Relaxed structures: Zn0.1875Cd0.125Mg0.6875S0.75Se0.25/In0.0625Al0.4375Ga0.5As on Ge(110)

Each layer is strained to the substrate's lattice, and an alloy is one quasirandom cell.

Bulk Zn0.1875Cd0.125Mg0.6875S0.75Se0.25, strained in its (110) plane (2 Cd, 11 Mg, 12 S, 4 Se and 3 Zn atoms), relaxed in r2SCAN+rVV10:
32
Lattice="7.9903 0 0 0 11.3 0 0 0 8.1065" pbc="T T T"
Zn 0.047 5.721 0.939
S 6.049 9.859 0.914
Zn 0 11.211 0.947
Mg 3.999 11.227 0.927
S 1.897 4.284 0.971
Se 6.078 4.293 1.031
Cd 3.94 5.788 1.007
S 1.95 9.894 0.986
Se 0.022 1.292 2.993
Se 3.981 1.361 3.034
Mg 1.979 2.937 3.023
Se 0.008 7.028 3.003
Mg 2.007 8.562 3.028
Mg 5.972 8.553 3.015
Mg 6.02 2.841 3.095
S 3.983 7.166 3.121
S 5.982 4.284 5.042
S 2.01 4.251 5.107
Mg 3.996 5.707 5.094
S 1.993 9.836 5.094
S 6.004 9.806 5.145
Mg 0.004 11.208 5.141
Mg 3.995 11.21 5.136
Mg 0.001 5.639 5.15
Cd 6.015 2.738 7.046
S 4.043 7.208 7.031
S 0.082 1.278 7.147
S 3.916 1.35 7.081
Mg 1.982 2.825 7.11
S 7.938 7.081 7.137
Mg 1.956 8.487 7.11
Zn 6.024 8.475 7.099

A superlattice of the two layers (14 Al, 32 As, 4 Cd, 16 Ga, 2 In, 22 Mg, 24 S, 8 Se and 6 Zn atoms), relaxed in r2SCAN:
128
Lattice="7.9903 0 0 0 11.3 0 0 0 32.3503" pbc="T T T"
Zn 0.059 5.635 0.888
S 1.94 9.825 0.93
Mg 4.006 11.176 0.942
Zn 7.987 11.218 0.912
S 1.908 4.136 0.968
Se 6.087 4.156 0.968
Cd 3.953 5.706 0.979
S 6.058 9.807 0.969
Mg 1.968 2.779 3.045
Se 0.023 6.889 3.001
Mg 2.021 8.429 2.976
Mg 5.984 8.405 3.028
Se 0.013 1.166 3.05
Se 3.976 1.23 3.093
Mg 6.013 2.71 3.067
S 3.989 7.034 3.14
S 5.978 4.16 5.009
S 2.005 4.126 5.099
Mg 7.988 5.515 5.147
Mg 3.992 5.577 5.095
S 1.993 9.679 5.065
S 6.001 9.658 5.151
Mg 0.005 11.046 5.155
Mg 3.99 11.053 5.165
Cd 6.001 2.608 7.017
S 4.042 7.055 7.045
S 0.071 1.141 7.136
S 3.905 1.208 7.101
Mg 1.97 2.683 7.086
S 7.938 6.943 7.14
Mg 1.966 8.338 7.089
Zn 6.018 8.329 7.104
Zn 0.037 5.579 9.046
S 6.037 9.725 9.017
Zn 7.984 11.067 9.033
S 1.885 4.132 9.06
Se 6.068 4.141 9.136
Cd 3.928 5.639 9.134
S 1.955 9.758 9.071
Mg 3.998 11.106 9.068
Se 0.003 1.132 11.081
Mg 1.951 2.778 11.099
Se 0.015 6.908 11.106
Mg 2.015 8.446 11.119
Mg 5.975 8.418 11.107
Se 3.96 1.207 11.205
Mg 6.004 2.683 11.2
S 3.981 7.049 11.237
S 2.009 4.15 13.128
S 5.97 4.166 13.107
Mg 7.976 5.512 13.246
Mg 3.998 5.565 13.172
S 5.984 9.641 13.242
S 1.992 9.684 13.208
Mg 7.976 11.045 13.219
Mg 3.996 11.052 13.308
S 0.047 1.331 15.059
Mg 2.009 2.763 15.136
S 4.052 6.933 15.238
Mg 1.988 8.298 15.196
Zn 5.978 8.37 15.242
S 3.949 1.245 15.266
Cd 5.986 2.832 15.278
S 7.91 6.961 15.255
Al 3.987 0.05 17.239
As 2.008 4.347 17.186
Al 3.983 5.769 17.243
As 2.109 9.859 17.214
As 5.891 9.857 17.155
In 0.01 0.027 17.256
As 5.98 4.394 17.319
Ga 0.011 5.733 17.309
As 3.997 1.536 19.204
Al 2.026 3.012 19.231
As 3.99 7.19 19.244
Ga 5.98 8.605 19.248
As 0.008 1.635 19.292
Al 5.973 2.983 19.291
As 0.01 7.222 19.253
Al 2.018 8.624 19.285
Ga 0.002 0.151 21.244
Al 3.997 0.155 21.243
Ga 3.999 5.794 21.245
As 2.015 4.382 21.26
As 5.984 4.387 21.285
Ga 0.004 5.788 21.253
As 2.002 10.036 21.282
As 5.993 10.031 21.252
As 0.01 1.628 23.183
As 4 1.548 23.265
Al 2.02 2.995 23.271
Ga 5.986 2.988 23.28
As 0.005 7.195 23.265
As 3.998 7.177 23.252
Ga 2.011 8.597 23.268
Ga 5.987 8.596 23.253
In 0.007 0.145 25.309
Al 4.002 0.137 25.275
As 2.003 4.371 25.307
As 5.995 4.374 25.301
Ga 0.002 5.791 25.281
Al 4 5.789 25.277
As 2.1 9.934 25.306
As 5.906 9.934 25.3
As 4 1.549 27.282
Al 5.975 2.998 27.331
As 3.998 7.147 27.317
As 0.005 7.19 27.297
Al 2.02 8.578 27.329
Ga 5.98 8.578 27.337
As 0.005 1.651 27.422
Al 2.025 3.002 27.351
Ga 0.007 0.154 29.341
Al 3.991 0.169 29.31
Ga 0.005 5.795 29.309
As 1.998 10.04 29.3
As 5.998 10.042 29.324
As 2.001 4.377 29.387
As 5.994 4.381 29.352
Ga 3.996 5.794 29.351
Ga 6.008 2.826 31.243
As 3.974 1.517 31.328
As 0.016 7.141 31.344
As 3.995 7.258 31.291
Ga 1.969 8.582 31.257
Ga 6.036 8.568 31.283
As 0.02 1.454 31.389
Al 1.983 2.91 31.359
